Relaxed surfaces of B4C (Cm)

Miller indices refer to the conventional cell with roughly a = 8.8 Å, b = 5.6 Å, c = 5.1 Å, beta = 118.8°. A slab's termination, or an adsorbate's site, needn't be the most stable one. Unless it was free, the lattice is the bulk crystal's, which may come from another functional.

A (20-1) slab (36 B and 9 C atoms), relaxed in r2SCAN with the first 15 atoms held:
45
Lattice="5.5816 0 0 -2.7782 4.841 0 0 0 24.4918" pbc="T T F"
C -1.271 3.968 10.596
B 1.489 0.71 10.898
B 0.083 3.184 10.943
B 2.928 3.196 10.898
B 0.085 1.539 11.536
B 2.929 1.536 11.487
B 1.511 4.001 11.536
C 4.279 0.755 11.75
B 1.537 1.292 12.585
B 0.62 2.873 12.634
B 2.448 2.865 12.585
B 4.371 0.701 13.171
B 1.608 0.109 13.853
C -0.311 3.412 13.896
B 3.509 3.392 13.853
C 1.403 2.42 6.722
B 0.127 1.676 7.071
B 2.676 1.683 7.095
B 1.413 3.897 7.071
B -1.39 2.45 7.634
C -1.387 4.035 7.62
B -2.749 4.824 7.571
B -0.013 4.827 7.634
B -0.452 1.317 8.644
B 1.436 4.578 8.644
B 3.267 1.34 8.683
B -1.278 3.972 9.075
B 0.591 1.855 9.881
C 2.344 1.875 9.926
B 1.489 3.405 9.881
C 4.396 0.686 14.61
B -1.143 2.278 14.904
B -2.608 4.743 14.913
B 0.259 4.699 14.904
B 1.6 0.708 15.532
B 2.986 3.101 15.532
B 0.313 3.051 15.665
C 1.696 2.25 16.023
B -1.204 2.952 16.594
B -0.356 4.416 16.594
B -2.158 4.482 16.602
B 2.681 1.68 17.057
C 5.047 0.309 17.495
B 3.578 0.221 17.55
B 4.392 1.628 17.55

A (010) slab (48 B and 12 C atoms), relaxed in r2SCAN:
60
Lattice="5.0451 0 0 -0.8277 7.6703 0 0 0 24.4164" pbc="T T F"
B 0.286 5.669 6.642
B 0.48 7.236 7.131
B 4.048 4.714 7.181
B 3.221 3.166 7.403
B 0.484 2.369 7.784
B 4.895 0.022 7.852
C 4.24 1.694 7.898
C 1.652 3.232 7.91
C 3.302 6.121 7.943
B 0.723 4.655 8.004
B 1.632 6.183 7.974
B 0.645 7.496 8.853
B 4.234 4.912 8.961
B 3.664 1.954 9.392
B 2.124 2.811 9.417
B 0.669 5.727 9.433
B 4.199 6.69 9.388
B 2.137 1.1 9.871
B 3.617 3.66 9.976
B 3.659 0.886 10.791
C 1.222 2.327 10.811
B 4.619 2.414 10.821
B 2.075 3.841 10.835
C 1.333 5.234 10.822
B 2.399 6.181 10.753
C 3.497 7.104 10.787
B 2.106 1.087 11.677
B 3.603 3.633 11.758
B 3.61 1.896 12.227
B 0.674 5.731 12.189
B 4.221 6.638 12.156
B 2.112 2.803 12.261
B 4.215 4.922 12.74
B 0.666 7.468 12.658
B 5.011 0.006 13.581
C 4.269 1.399 13.594
C 1.389 3.268 13.63
B 0.722 4.721 13.626
B 1.682 6.249 13.595
C 3.331 6.162 13.606
B 0.291 2.346 13.663
B 0.681 7.496 14.44
B 4.246 4.935 14.545
B 3.606 1.891 14.984
B 2.09 2.854 15.028
B 0.727 5.789 15.025
B 4.233 6.646 14.999
B 2.125 1.076 15.455
B 3.582 3.661 15.563
B 3.66 0.82 16.412
B 4.569 2.347 16.442
C 1.194 2.286 16.474
C 1.304 5.529 16.518
C 3.76 7.067 16.506
B 1.958 3.858 16.565
B 2.593 6.205 16.633
B 0.284 7.001 17.013
B 1.939 0.879 17.235
B 3.417 3.401 17.286
B 3.222 1.834 17.774

A (31-1) slab (48 B and 12 C atoms), relaxed in r2SCAN with the first 26 atoms held:
60
Lattice="5.5816 0 0 -0.1493 7.5316 0 0 0 22.9137" pbc="T T F"
B 1.289 6.519 9.81
B 2.842 0.028 9.909
B 5.581 0 9.869
B 0.48 1.709 10.092
B 2.308 1.742 10.129
B 4.098 4.15 10.057
C 1.271 5.017 10.396
C 4.081 7.009 10.507
B 1.39 0.377 10.929
B 5 2.83 10.886
C 3.238 2.87 10.911
B -0.083 4.538 11.107
B 2.653 4.525 11.062
B 4.071 5.545 11.174
B 4.138 0.189 11.74
B 4.093 2.42 12.384
B 2.653 3.432 12.443
B 5.497 3.46 12.484
B 1.319 0.05 12.632
B 3.134 5.141 12.667
B 4.962 5.174 12.703
C 4.074 0.918 12.97
C 1.303 2.91 13.082
B 4.045 3.809 13.504
C 0.311 6.302 13.486
B 2.072 6.262 13.461
B 3.158 0.295 7.065
B 3.351 5.935 7.443
B 1.544 0.671 7.49
B 0.027 4.238 7.544
B 2.714 4.359 7.466
B 4.167 3.044 7.612
B 5.116 5.83 7.6
C 4.163 1.488 7.696
C 1.415 3.576 7.814
C 0.449 6.98 8.31
B -0.012 1.054 8.37
B 4.156 4.52 8.393
B 2.216 6.921 8.378
B 2.866 1.168 8.613
B 1.406 2.123 8.551
B 1.27 4.382 9.047
B 2.727 0.433 13.68
B 5.446 0.414 13.651
B 1.288 1.453 13.755
B 1.248 3.513 14.43
B 1.185 5.809 14.98
B 3.989 3.497 15.095
B 5.273 6.838 15.06
B 2.63 6.879 15.093
B 0.31 1.042 15.281
B 2.255 1.119 15.275
C 3.952 6.23 15.598
C 1.19 4.317 15.672
B 1.152 7.323 15.797
B 4.766 2.15 16.017
C 3.175 2.231 15.967
B 3.968 4.854 16.041
B 2.597 3.674 16.091
B 5.372 3.729 16.079

A (021) slab (60 B and 15 C atoms), relaxed in r2SCAN with the first 27 atoms held:
75
Lattice="5.5816 0 0 2.53 8.2041 0 0 0 23.622" pbc="T T F"
B 3.112 6.292 9.845
B 4.165 0.482 9.941
B 4.067 3.497 9.885
B 2.615 4.575 9.9
B 5.459 4.622 9.887
C 4.874 6.254 9.874
B 1.365 1.438 11.317
B 3.15 3.791 11.44
B 4.978 3.836 11.421
B 2.613 5.508 11.379
B 5.458 5.555 11.381
B 4.014 6.628 11.367
C 4.155 0.616 11.544
B 6.777 7.421 11.798
C 6.841 6.016 12.07
C 2.219 2.674 12.238
B 6.039 2.711 12.209
B 3.943 8.12 12.249
B 2.804 1.042 12.251
B 5.543 0.994 12.264
B 4.041 5.105 12.305
B 5.54 1.927 13.743
B 2.804 1.974 13.745
B 1.36 3.047 13.731
B 6.822 6.062 13.681
B 0.496 0.21 13.803
B 2.324 0.255 13.785
B 2.135 2.812 6.633
B 3.365 6.073 6.627
B 2.717 4.442 6.682
B 6.053 2.71 6.8
B 4.183 0.415 6.854
B 5.351 4.21 6.86
B 7.16 5.613 6.907
C 3.819 7.487 6.872
C 4.133 4.89 7.337
B 3.159 1.633 7.365
C 5.071 1.612 7.546
B 5.185 8.021 7.463
B 1.299 4.091 7.637
B 6.712 7.067 7.562
B 2.586 8.139 7.558
B 4.046 5.031 8.932
B 2.709 0.872 8.97
B 5.591 0.912 9.038
B 4.127 2 8.973
B 5.772 7.362 9.08
B 7.62 7.407 9.095
C 6.82 4.216 9.226
B 1.307 2.804 9.421
C 1.379 1.397 9.702
C 4.038 5.247 13.916
B 4.123 3.84 14.124
C 4.174 2.432 14.354
B 5.93 7.34 14.543
B 6.891 4.546 14.631
B 5.424 5.627 14.622
B 2.707 5.694 14.644
C 7.697 7.31 14.584
B 1.354 1.515 14.71
B 4.121 2.444 15.94
B 5.388 6.568 16.103
B 6.841 7.674 16.055
B 5.903 4.818 16.155
B 2.263 4.899 16.236
B 2.784 6.716 16.161
C 1.292 1.738 16.326
B 3.849 0.94 16.68
C 4.144 7.264 16.712
B 5.643 2.425 16.774
B 6.857 6.128 16.78
B 1.995 0.497 16.921
B 2.729 2.119 16.899
B 3.363 3.742 16.933
C 4.923 3.728 16.851

A (10-1) slab (60 B and 15 C atoms), relaxed in r2SCAN with the first 23 atoms held:
75
Lattice="5.5942 0 0 0 7.7148 0 0 0 25.1454" pbc="T T F"
C 0 6.785 10.446
B 0.9 3.263 10.768
B 4.694 3.263 10.768
B 2.797 5.811 10.889
B 0 0.54 11.032
B 1.436 1.556 10.961
B 4.158 1.556 10.961
B 0 5.955 11.606
B 0 3.632 12.275
B 1.423 2.618 12.352
B 4.172 2.618 12.352
B 0.909 0.894 12.532
B 4.685 0.894 12.532
C 2.797 6.074 12.526
C 0 5.149 12.79
C 2.797 3.198 12.954
B 1.897 7.391 13.276
B 3.697 7.391 13.276
B 0 2.225 13.397
B 2.797 4.668 13.539
B 1.361 5.684 13.469
B 4.233 5.684 13.469
B 2.797 2.369 14.114
B 0 3.222 7.442
B 0 6.515 7.365
B 0.859 0.338 7.516
B 4.735 0.338 7.516
B 1.407 2.007 7.479
B 4.187 2.007 7.479
C 0 4.867 7.629
C 2.797 5.565 7.585
C 2.797 2.688 7.674
B 1.907 6.801 8.245
B 3.687 6.801 8.245
B 2.797 4.129 8.431
B 1.384 5.149 8.437
B 4.21 5.149 8.437
B 0 1.774 8.472
B 2.797 1.771 8.856
B 2.797 7.265 9.756
B 1.381 6.202 9.865
B 4.213 6.202 9.865
B 1.888 4.453 10
B 3.706 4.453 10
C 0 1.962 10.067
C 2.797 1.102 10.19
B 2.797 0.035 14.771
B 1.353 6.738 14.885
B 4.241 6.738 14.885
B 1.884 5.017 15.012
B 3.71 5.017 15.012
C 0 2.498 15.061
C 2.797 1.557 15.295
C 0 7.244 15.612
B 0.911 3.826 15.799
B 4.683 3.826 15.799
B 2.797 6.309 15.818
B 1.448 2.096 15.981
B 4.146 2.096 15.981
B 0 1.06 16.051
B 0 6.765 17.056
B 0 4.193 17.318
B 1.47 3.167 17.398
B 4.125 3.167 17.398
C 2.797 6.473 17.379
B 0.963 1.426 17.552
B 4.632 1.426 17.552
C 2.797 3.803 17.891
C 0 5.602 18.047
B 0 2.686 18.107
B 1.919 0.168 18.226
B 3.676 0.168 18.226
B 2.797 5.2 18.246
B 1.365 6.346 18.343
B 4.229 6.346 18.343

A (11-1) slab (72 B and 18 C atoms), relaxed in r2SCAN with the first 36 atoms held:
90
Lattice="5.5816 0 0 -0.2482 10.3852 0 0 0 24.4264" pbc="T T F"
B 4.093 2.185 10.11
B 3.969 7.378 10.11
B 5 0.646 10.325
B 4.876 5.838 10.325
C 3.238 0.666 10.367
C 3.114 5.859 10.367
C 1.303 2.814 10.686
C 1.179 8.006 10.686
B 2.653 2.113 11.122
B 2.529 7.306 11.122
B 5.497 2.149 11.155
B 5.372 7.342 11.155
B 1.211 3.944 11.55
B 3.973 4.847 11.527
B 1.087 9.137 11.55
B 3.849 10.04 11.527
B 4.045 3.116 11.632
B 3.92 8.309 11.632
B 2.653 0.603 12.028
B 5.499 0.646 12.047
B 2.529 5.796 12.028
B 5.375 5.838 12.047
C 1.146 5.071 12.431
C 1.022 10.264 12.431
B 3.134 2.115 12.846
B 3.01 7.308 12.846
B 4.962 2.147 12.883
B 4.838 7.34 12.883
B 4.071 0.583 13.055
B 3.947 5.775 13.055
B 1.165 4.297 13.845
B 1.041 9.49 13.845
C 0.311 2.778 14.102
B 2.072 2.758 14.059
C 0.186 7.971 14.102
B 1.948 7.951 14.059
C 0.372 8.899 6.795
B 1.621 9.67 6.792
C 4.066 5.709 6.958
C 4.451 0.835 7.167
B 2.689 5.162 7.407
B 5.449 5.305 7.427
B -0.164 10.296 7.356
B 3.043 0.213 7.489
B 4.817 2.242 7.642
B 3.948 6.961 7.634
B 1.163 7.931 7.8
B 1.524 0.991 7.912
B 1.182 2.69 7.882
B 1.308 6.172 7.86
B 2.674 3.658 8.286
B 5.426 3.703 8.335
B 5.32 8.814 8.325
B 2.66 8.981 8.291
C 3.942 8.075 8.624
C 4.032 2.976 8.749
B 0.484 0.024 9.106
B 0.369 5.225 9.125
B 2.348 0.061 9.161
B 2.17 5.222 9.153
B 1.293 3.682 9.338
B 1.189 8.825 9.317
C 3.939 4.991 14.444
C 3.866 10.122 14.481
B 5.242 4.202 14.696
B 2.583 4.336 14.844
B 2.47 9.439 14.881
B 5.205 9.363 14.932
B 3.97 0.986 15.159
B 1.069 5.298 15.202
B 1 6.982 15.183
B 1.16 1.839 15.398
B 1.266 0.014 15.458
B 2.517 7.854 15.696
B 5.276 2.822 15.785
B 2.533 2.927 15.861
B 4.291 5.616 15.859
B 5.179 7.795 16.016
C 3.883 2.093 16.171
C 3.8 7.018 16.332
B 0.024 4.483 16.408
B 1.949 4.685 16.576
B 2.001 9.35 16.602
B 1.075 3.198 16.701
B 0.25 9.284 16.715
B 1.223 7.711 16.825
B 2.492 6.429 17.054
B 3.662 0.988 17.154
B 4.463 9.641 17.522
C 3.103 10.057 17.609

A (201) slab (60 B and 15 C atoms), relaxed in r2SCAN with the first 27 atoms held:
75
Lattice="5.5942 0 0 -2.7971 8.1169 0 0 0 23.664" pbc="T T F"
B 0 0.007 9.923
B 1.888 2.412 9.865
B 3.706 2.412 9.865
B -1.361 4.117 9.889
B 1.361 4.117 9.889
C 2.797 5.137 9.897
B 2.797 2.109 11.423
B 1.375 3.226 11.396
B 4.22 3.226 11.396
B 1.897 4.936 11.399
B 3.697 4.936 11.399
B 0 7.34 11.357
C 0 0.099 11.522
B 0 1.499 11.826
C 0 2.885 12.159
B -0.909 6.082 12.249
B 0.909 6.082 12.249
C 2.797 0.691 12.281
B 2.797 3.678 12.307
B -1.436 7.788 12.273
B 1.436 7.788 12.273
B 0 2.894 13.741
B 1.897 0.49 13.783
B 3.697 0.49 13.783
B 0 5.78 13.807
B -1.423 6.896 13.78
B 1.423 6.896 13.78
B 2.797 2.552 6.506
B 1.396 3.857 6.696
B 4.198 3.857 6.696
B -0.815 5.656 6.676
B 0.815 5.656 6.676
B 0 2.891 6.806
B 2.797 8.115 6.845
C 2.797 1.146 6.923
C 2.797 3.796 7.386
B -1.846 6.827 7.425
B 1.846 6.827 7.425
B 1.494 0.505 7.484
B 4.1 0.505 7.484
C 0 1.476 7.539
B 0 4.403 7.65
B 0.906 1.269 9.035
B 4.688 1.269 9.035
B 2.797 3.701 8.971
B 2.797 6.559 9.027
B -1.363 7.675 8.998
B 1.363 7.675 8.998
C 0 4.531 9.215
B 0 5.942 9.436
C 0 7.333 9.762
C 2.797 3.724 13.906
B 2.797 5.108 14.27
C 2.797 6.522 14.369
B 0.906 1.625 14.604
B 4.688 1.625 14.604
B 1.44 3.314 14.645
B 4.155 3.314 14.645
C 0 4.349 14.653
B 0 7.345 14.759
B 2.797 6.451 15.908
B 0 1.239 16.133
B 1.467 2.392 16.158
B 4.128 2.392 16.158
B -0.911 4.141 16.171
B 0.911 4.141 16.171
C 0 7.387 16.487
C 2.797 2.04 16.847
B 0 2.853 16.799
B 1.993 5.239 16.827
B 3.602 5.239 16.827
C 2.797 7.902 16.814
B 2.797 0.657 16.915
B -1.503 7.017 16.877
B 1.503 7.017 16.877
